Relaxed surfaces of Mg2Sn4Rh2Pd (P3m1)

Miller indices refer to the conventional cell with roughly a = 4.4 Å, c = 10.9 Å. A slab's termination, or an adsorbate's site, needn't be the most stable one. Unless it was free, the lattice is the bulk crystal's, which may come from another functional.

A (0001) slab (2 Mg, 1 Pd, 2 Rh and 4 Sn atoms), relaxed in RPBE with the first 3 atoms held:
9
Lattice="4.5175 0 0 -2.2587 3.9122 0 0 0 23.4965" pbc="T T F"
Sn 0 2.608 10.674
Pd 2.259 1.304 11.681
Mg 0 0 12.625
Sn 0 0 7.274
Rh 0 2.608 8
Mg 2.259 1.304 8.919
Sn 2.259 1.304 14.454
Rh 0 0 15.377
Sn 0 2.608 16.268

A (0001) slab with H added as an adsorbate (1 H, 6 Mg, 3 Pd, 6 Rh and 12 Sn atoms), relaxed in RPBE with the first 18 atoms held:
28
Lattice="0 7.8245 0 -6.7762 3.9122 0 0 0 23.4965" pbc="T T F"
Sn -4.517 2.608 5.978
Sn 0 2.608 5.978
Sn -2.259 6.52 5.978
Rh 0 0 6.869
Rh -2.259 3.912 6.869
Rh -4.517 7.824 6.869
Sn -2.259 1.304 7.793
Sn -4.517 5.216 7.793
Sn 0 5.216 7.793
Mg 0 0 9.622
Mg -2.259 3.912 9.622
Mg -4.517 7.824 9.622
Pd -2.259 1.304 10.566
Pd -4.517 5.216 10.566
Pd 0 5.216 10.566
Sn -4.517 2.608 11.572
Sn 0 2.608 11.572
Sn -2.259 6.52 11.572
Mg -2.286 1.32 13.334
Mg -4.518 5.185 13.334
Mg -6.749 9.145 13.334
Rh 0 2.609 14.244
Rh -2.259 6.521 14.244
Rh -4.518 2.609 14.38
Sn -0.03 0.018 14.958
Sn -2.229 3.93 14.958
Sn -4.517 7.79 14.958
H -4.521 2.611 16.002

A (0001) slab with H added as an adsorbate (1 H, 6 Mg, 3 Pd, 6 Rh and 12 Sn atoms), relaxed in RPBE with the first 18 atoms held:
28
Lattice="0 7.8245 0 -6.7762 3.9122 0 0 0 23.4965" pbc="T T F"
Sn 0 0 6.024
Sn -2.259 3.912 6.024
Sn -4.517 7.824 6.024
Rh -4.517 2.608 6.75
Rh 0 2.608 6.75
Rh -2.259 6.52 6.75
Mg -2.259 1.304 7.669
Mg -4.517 5.216 7.669
Mg 0 5.216 7.669
Sn -4.517 2.608 9.424
Sn 0 2.608 9.424
Sn -2.259 6.52 9.424
Pd -2.259 1.304 10.431
Pd -4.517 5.216 10.431
Pd 0 5.216 10.431
Mg 0 0 11.375
Mg -2.259 3.912 11.375
Mg -4.517 7.824 11.375
Sn -2.231 1.288 13.176
Sn -4.54 5.202 13.205
Sn -6.775 9.155 13.205
Rh -2.272 3.92 14.155
Rh -4.531 7.833 14.155
Rh -0.011 0.007 14.299
Sn -0.013 2.654 15.003
Sn -2.305 6.509 15.003
Sn -4.432 2.559 15.097
H -6.218 3.59 15.808

A (0001) slab with CO added as an adsorbate (1 C, 6 Mg, 1 O, 3 Pd, 6 Rh and 12 Sn atoms), relaxed in RPBE with the first 18 atoms held:
29
Lattice="0 7.8245 0 -6.7762 3.9122 0 0 0 23.4965" pbc="T T F"
Sn -4.517 2.608 5.978
Sn 0 2.608 5.978
Sn -2.259 6.52 5.978
Rh 0 0 6.869
Rh -2.259 3.912 6.869
Rh -4.517 7.824 6.869
Sn -2.259 1.304 7.793
Sn -4.517 5.216 7.793
Sn 0 5.216 7.793
Mg 0 0 9.622
Mg -2.259 3.912 9.622
Mg -4.517 7.824 9.622
Pd -2.259 1.304 10.566
Pd -4.517 5.216 10.566
Pd 0 5.216 10.566
Sn -4.517 2.608 11.572
Sn 0 2.608 11.572
Sn -2.259 6.52 11.572
Mg -2.323 1.341 13.325
Mg -4.517 5.141 13.325
Mg -6.711 9.166 13.325
Rh 0 2.608 14.221
Rh -2.259 6.52 14.221
Rh -4.517 2.608 14.584
Sn -0.115 0.066 14.931
Sn -2.143 3.979 14.931
Sn -4.517 7.691 14.931
C -4.517 2.608 16.464
O -4.518 10.431 17.63

A (0001) slab with CO added as an adsorbate (1 C, 6 Mg, 1 O, 3 Pd, 6 Rh and 12 Sn atoms), relaxed in RPBE with the first 18 atoms held:
29
Lattice="0 7.8245 0 -6.7762 3.9122 0 0 0 23.4965" pbc="T T F"
Sn 0 0 6.024
Sn -2.259 3.912 6.024
Sn -4.517 7.824 6.024
Rh -4.517 2.608 6.75
Rh 0 2.608 6.75
Rh -2.259 6.52 6.75
Mg -2.259 1.304 7.669
Mg -4.517 5.216 7.669
Mg 0 5.216 7.669
Sn -4.517 2.608 9.424
Sn 0 2.608 9.424
Sn -2.259 6.52 9.424
Pd -2.259 1.304 10.431
Pd -4.517 5.216 10.431
Pd 0 5.216 10.431
Mg 0 0 11.375
Mg -2.259 3.912 11.375
Mg -4.517 7.824 11.375
Sn -2.19 1.265 13.182
Sn -4.586 5.177 13.182
Sn 0 5.296 13.182
Rh -2.259 3.912 14.137
Rh -4.518 7.825 14.137
Rh 0 0 14.614
Sn -4.385 2.531 15.011
Sn 0 2.762 15.011
Sn -2.392 6.443 15.011
C -0.002 0.001 16.479
O -0.002 0.001 17.647
